Relaxed point defects in NbS3 (P-1)

Each is one defect in a periodic cell, named by the atoms that it adds and removes. Nearby atoms may have rearranged, and its site needn't be the most stable one. Unless it was free, the lattice is the bulk crystal's, which may come from another functional.

Mg in place of one Nb atom (MgNb15S48, charge -1), loosely relaxed in r2SCAN+rVV10:
64
Lattice="-1.1456 6.7321 9.1206 -1.143 -6.777 9.1034 9.9891 6.7526 0.0023" pbc="T T T"
S 9.607 5.806 1.555
S 4.651 2.544 1.699
Nb 0.664 0.715 3.099
Nb 5.678 4.363 3.229
S 3.167 0.773 3.958
S 8.162 7.52 3.972
S 8.179 4.234 4.161
S 3.258 4.252 4.153
S 0.677 2.44 4.969
S 5.685 2.452 4.973
S 0.678 -0.795 5.081
S 5.69 5.966 5.139
Nb 8.156 2.346 5.926
Nb 3.181 2.361 5.881
Nb 3.169 6.077 5.934
Nb 8.154 9.109 5.89
Nb 3.172 -0.67 5.963
Nb 8.181 6.072 5.972
S -0.789 4.199 7.367
S 2.162 4.207 7.394
S 4.169 4.196 7.421
S 7.192 10.953 7.447
S -0.815 -2.559 7.454
S 2.19 -2.546 7.464
S 7.168 4.195 7.456
S -0.772 0.874 7.629
S 4.203 0.881 7.642
S 7.212 0.812 7.692
S 2.196 0.883 7.686
S 2.195 7.601 7.699
S 4.203 7.592 7.656
S 7.211 7.618 7.709
S 5.457 -0.91 10.481
S 0.54 -0.698 10.54
S 5.52 5.826 10.538
S 0.528 -4.332 10.63
S 3.446 -0.947 10.618
S 0.487 5.802 10.595
S 3.506 5.83 10.57
S 8.523 9.323 10.638
S 8.465 2.377 10.675
S 0.552 2.604 10.676
S 8.496 5.891 10.746
S 3.526 2.507 10.784
S 5.535 2.521 10.805
S 5.514 9.261 10.782
Nb 4.518 0.63 12.242
Nb -0.468 0.899 12.211
Nb 4.524 7.384 12.248
Mg -0.401 -2.569 12.303
Nb -0.474 4.209 12.345
Nb 4.521 4.341 12.344
S 2.025 0.805 13.081
S 7.028 7.557 13.077
S 2.016 4.224 13.277
S 6.935 4.22 13.266
S -0.454 -0.799 14.103
S 4.511 2.43 14.088
S -0.465 2.442 14.167
S 4.512 5.946 14.248
Nb 2.043 2.333 15.039
Nb 7.042 6.045 15.029
S 3.052 4.178 16.542
S -1.916 0.807 16.743

Mg in place of one Nb atom (MgNb15S48, charge -3), loosely relaxed in r2SCAN+rVV10:
64
Lattice="-1.1456 6.7321 9.1206 -1.143 -6.777 9.1034 9.9891 6.7526 0.0023" pbc="T T T"
S 9.613 5.783 1.513
S 4.614 2.527 1.798
Nb 0.674 0.654 3.099
Nb 5.696 4.355 3.244
S 3.175 0.758 3.988
S 8.168 7.5 4.004
S 3.27 4.252 4.178
S 8.179 4.253 4.193
S 0.679 2.409 4.989
S 5.7 2.451 5.002
S 0.689 -0.833 5.083
S 5.703 5.962 5.163
Nb 8.176 2.341 5.918
Nb 3.191 2.361 5.897
Nb 3.182 6.075 5.947
Nb 8.162 9.091 5.92
Nb 3.182 -0.668 5.996
Nb 8.19 6.069 6.003
S -0.764 4.183 7.374
S 2.162 4.201 7.399
S -0.792 -2.573 7.46
S 2.198 -2.555 7.487
S 4.17 4.199 7.451
S 7.188 4.178 7.475
S 7.219 10.948 7.488
S 7.218 0.82 7.69
S -0.771 0.875 7.676
S 2.189 0.893 7.7
S 4.199 0.89 7.682
S 2.183 7.6 7.694
S 4.193 7.598 7.682
S 7.212 7.61 7.74
S 5.464 -0.895 10.505
S 0.561 -0.592 10.453
S 0.488 5.79 10.527
S 3.447 -0.968 10.631
S 3.513 5.843 10.593
S 5.529 5.807 10.554
S 0.521 -4.318 10.677
S 8.461 2.342 10.672
S 8.536 5.871 10.721
S 3.47 2.527 10.816
S 5.56 9.273 10.794
S 8.156 9.324 10.84
S 5.579 2.503 10.907
S 0.93 2.64 10.88
Nb -0.465 0.997 12.074
Mg -0.583 -2.62 12.339
Nb 4.496 0.633 12.261
Nb -0.456 4.218 12.286
Nb 4.556 7.39 12.266
Nb 4.507 4.333 12.359
S 2.05 0.779 13.106
S 7.021 7.517 13.1
S 6.924 4.208 13.301
S 2.039 4.252 13.322
S -0.447 -0.758 14.054
S -0.447 2.437 14.133
S 4.515 2.425 14.122
S 4.521 5.946 14.273
Nb 2.051 2.331 15.042
Nb 7.05 6.041 15.051
S 3.062 4.173 16.561
S -1.908 0.814 16.756

Mg in place of one Nb atom (MgNb15S48, charge -2, atomic moments summing to 0.9 μB), relaxed in r2SCAN+rVV10:
64
Lattice="-1.1456 6.7321 9.1206 -1.143 -6.777 9.1034 9.9891 6.7526 0.0023" pbc="T T T"
S 9.613 5.787 1.51
S 4.615 2.534 1.741
Nb 0.673 0.662 3.091
Nb 5.699 4.277 3.258
S 3.178 0.775 3.987
S 8.161 7.519 3.998
S 3.265 4.231 4.174
S 8.174 4.24 4.192
S 0.68 2.406 4.991
S 5.698 2.452 5.045
S 0.687 -0.833 5.07
S 5.695 5.962 5.123
Nb 8.185 2.341 5.928
Nb 3.178 2.354 5.911
Nb 3.176 6.071 5.94
Nb 8.172 9.091 5.924
Nb 3.18 -0.671 5.988
Nb 8.187 6.067 5.989
S -0.766 4.186 7.373
S 2.157 4.203 7.402
S -0.796 -2.568 7.46
S 2.194 -2.552 7.486
S 4.166 4.203 7.454
S 7.187 4.183 7.473
S 7.218 10.953 7.482
S 7.222 0.814 7.688
S -0.766 0.863 7.665
S 2.189 0.876 7.706
S 4.199 0.876 7.683
S 2.185 7.584 7.699
S 4.195 7.584 7.68
S 7.217 7.603 7.738
S 0.561 -0.587 10.448
S 0.489 5.786 10.532
S 5.474 -0.89 10.585
S 5.529 5.812 10.614
S 0.524 -4.333 10.655
S 3.446 -0.965 10.691
S 8.467 2.347 10.671
S 3.507 5.852 10.665
S 8.541 5.86 10.729
S 3.433 2.542 10.777
S 5.597 9.283 10.755
S 8.158 9.324 10.812
S 5.57 2.512 10.851
S 0.916 2.64 10.858
Nb -0.469 0.998 12.075
Mg -0.52 -2.611 12.336
Nb 4.485 0.721 12.257
Nb -0.462 4.208 12.28
Nb 4.562 7.475 12.262
Nb 4.503 4.265 12.377
S 2.047 0.796 13.108
S 7.02 7.534 13.098
S 2.039 4.238 13.325
S 6.926 4.192 13.292
S -0.447 -0.76 14.049
S -0.448 2.436 14.134
S 4.514 2.428 14.163
S 4.522 5.948 14.238
Nb 7.052 6.036 15.04
Nb 2.041 2.33 15.057
S 3.057 4.179 16.573
S -1.905 0.8 16.753

Mg in place of one Nb atom (MgNb15S48, charge -1), relaxed in HSE06:
64
Lattice="-1.1456 6.7321 9.1206 -1.143 -6.777 9.1034 9.9891 6.7526 0.0023" pbc="T T T"
S 1.662 2.412 1.583
S 9.622 5.792 1.576
S 4.659 2.544 1.752
Nb 0.665 0.679 3.117
Nb 5.681 4.371 3.249
S 3.167 0.764 3.962
S 8.163 7.51 3.974
S 8.182 4.238 4.174
S 3.269 4.255 4.166
S 0.677 2.421 4.958
S 5.686 2.447 4.963
S 0.677 -0.794 5.088
S 5.689 5.971 5.136
Nb 3.172 -0.666 5.949
Nb 8.157 2.342 5.908
Nb 3.182 2.352 5.861
Nb 3.169 6.087 5.917
Nb 8.156 9.1 5.868
Nb 8.179 6.077 5.957
S -0.796 4.198 7.308
S 2.169 4.206 7.335
S -0.825 -2.56 7.404
S 2.2 -2.547 7.412
S 4.161 4.197 7.365
S 7.173 4.194 7.403
S -0.788 0.875 7.599
S 2.201 0.883 7.647
S 4.192 0.882 7.608
S 4.192 7.592 7.624
S 7.214 0.816 7.651
S 2.2 7.605 7.66
S 7.212 7.622 7.666
S 5.457 -0.916 10.527
S 3.463 -0.945 10.647
S 0.537 -0.675 10.606
S 0.484 5.784 10.627
S 3.518 5.828 10.604
S 5.515 5.824 10.582
S 8.475 2.352 10.724
S 0.544 2.614 10.703
S 8.53 9.337 10.668
S 3.534 2.51 10.839
S 8.507 5.923 10.783
S 5.506 9.263 10.838
S 5.527 2.52 10.858
Nb -0.47 0.924 12.229
Mg -0.408 -2.575 12.325
Nb 4.519 0.623 12.26
Nb 4.524 7.378 12.267
Nb -0.476 4.217 12.364
Nb 4.516 4.349 12.364
S 2.023 0.808 13.083
S 7.03 7.56 13.08
S 2.013 4.227 13.29
S 6.924 4.223 13.276
S -0.455 -0.78 14.092
S 4.511 2.425 14.077
S -0.463 2.441 14.176
S 4.512 5.951 14.246
Nb 2.047 2.328 15.022
Nb 7.041 6.055 15.012
S 3.046 4.179 16.493
S 6.058 4.176 16.491
S -1.931 0.813 16.712

Mg in place of one Nb atom (MgNb15S48, charge -2, atomic moments summing to 0.9 μB), loosely relaxed in HSE06:
64
Lattice="-1.1456 6.7321 9.1206 -1.143 -6.777 9.1034 9.9891 6.7526 0.0023" pbc="T T T"
S 9.626 5.78 1.516
S 1.658 2.424 1.61
S 4.625 2.533 1.789
Nb 0.674 0.628 3.108
Nb 5.702 4.279 3.285
S 3.181 0.766 3.987
S 8.16 7.511 3.997
S 3.273 4.233 4.185
S 8.176 4.247 4.202
S 0.68 2.388 4.978
S 5.699 2.444 5.037
S 0.687 -0.83 5.083
S 5.695 5.967 5.123
Nb 3.178 2.344 5.889
Nb 8.187 2.334 5.906
Nb 3.175 6.079 5.922
Nb 8.174 9.082 5.902
Nb 3.18 -0.664 5.974
Nb 8.187 6.074 5.974
S -0.773 4.185 7.315
S 2.163 4.201 7.34
S -0.804 -2.569 7.405
S 2.202 -2.553 7.431
S 4.156 4.201 7.394
S 7.193 4.181 7.416
S 7.227 10.951 7.422
S 7.228 0.819 7.649
S -0.78 0.863 7.633
S 4.189 0.879 7.649
S 4.184 7.587 7.643
S 2.195 0.878 7.668
S 2.19 7.59 7.656
S 7.22 7.606 7.696
S 0.558 -0.58 10.507
S 0.484 5.777 10.546
S 5.47 -0.896 10.633
S 3.463 -0.967 10.731
S 8.474 2.332 10.727
S 3.518 5.848 10.7
S 5.522 5.807 10.659
S 3.445 2.545 10.831
S 8.552 5.87 10.769
S 5.583 9.281 10.81
S 5.558 2.514 10.901
S 0.916 2.65 10.919
S 8.155 9.337 10.871
Nb -0.473 1.014 12.087
Nb 4.485 0.718 12.279
Nb -0.461 4.238 12.301
Nb 4.562 7.466 12.285
Mg -0.518 -2.615 12.357
Nb 4.499 4.272 12.403
S 2.045 0.795 13.108
S 7.021 7.531 13.098
S 2.04 4.246 13.336
S 6.92 4.196 13.303
S -0.448 -0.744 14.038
S -0.447 2.437 14.127
S 4.513 2.423 14.154
S 4.522 5.952 14.241
Nb 2.042 2.327 15.035
Nb 7.051 6.046 15.024
S 3.049 4.178 16.521
S -1.916 0.804 16.718

Mg in place of one Nb atom (MgNb15S48, charge -3), loosely relaxed in HSE06:
64
Lattice="-1.1456 6.7321 9.1206 -1.143 -6.777 9.1034 9.9891 6.7526 0.0023" pbc="T T T"
S 9.625 5.778 1.521
S 1.655 2.436 1.63
S 4.62 2.526 1.847
Nb 0.674 0.622 3.115
Nb 5.699 4.359 3.268
S 3.177 0.748 3.988
S 8.167 7.491 4.004
S 3.273 4.255 4.188
S 8.182 4.26 4.203
S 0.68 2.388 4.977
S 5.699 2.444 4.991
S 0.689 -0.831 5.096
S 5.701 5.966 5.161
Nb 3.191 2.349 5.876
Nb 8.175 2.336 5.896
Nb 3.18 6.082 5.931
Nb 8.165 9.084 5.896
Nb 3.183 -0.661 5.982
Nb 8.189 6.073 5.986
S -0.771 4.182 7.316
S 2.167 4.198 7.339
S -0.802 -2.575 7.407
S 2.207 -2.555 7.433
S 4.16 4.197 7.392
S 7.194 4.175 7.418
S 7.228 10.947 7.428
S 7.224 0.826 7.649
S -0.785 0.875 7.64
S 4.189 0.891 7.65
S 4.182 7.601 7.646
S 2.197 0.895 7.663
S 2.189 7.605 7.652
S 7.215 7.613 7.696
S 0.557 -0.582 10.507
S 0.481 5.781 10.543
S 5.459 -0.901 10.553
S 3.523 5.839 10.63
S 5.521 5.804 10.599
S 3.461 -0.966 10.668
S 8.47 2.329 10.73
S 8.549 5.878 10.761
S 3.485 2.529 10.871
S 0.932 2.65 10.946
S 5.543 9.272 10.851
S 8.153 9.336 10.9
S 5.569 2.503 10.957
Nb -0.468 1.013 12.085
Nb 4.493 0.628 12.283
Nb -0.455 4.248 12.307
Nb 4.556 7.381 12.287
Mg -0.574 -2.621 12.363
Nb 4.503 4.34 12.384
S 2.047 0.777 13.109
S 7.022 7.514 13.101
S 6.922 4.213 13.31
S 2.04 4.261 13.335
S -0.448 -0.742 14.046
S -0.447 2.438 14.126
S 4.515 2.42 14.11
S 4.522 5.95 14.274
Nb 2.054 2.328 15.022
Nb 7.051 6.049 15.035
S 3.055 4.173 16.511
S -1.919 0.819 16.72
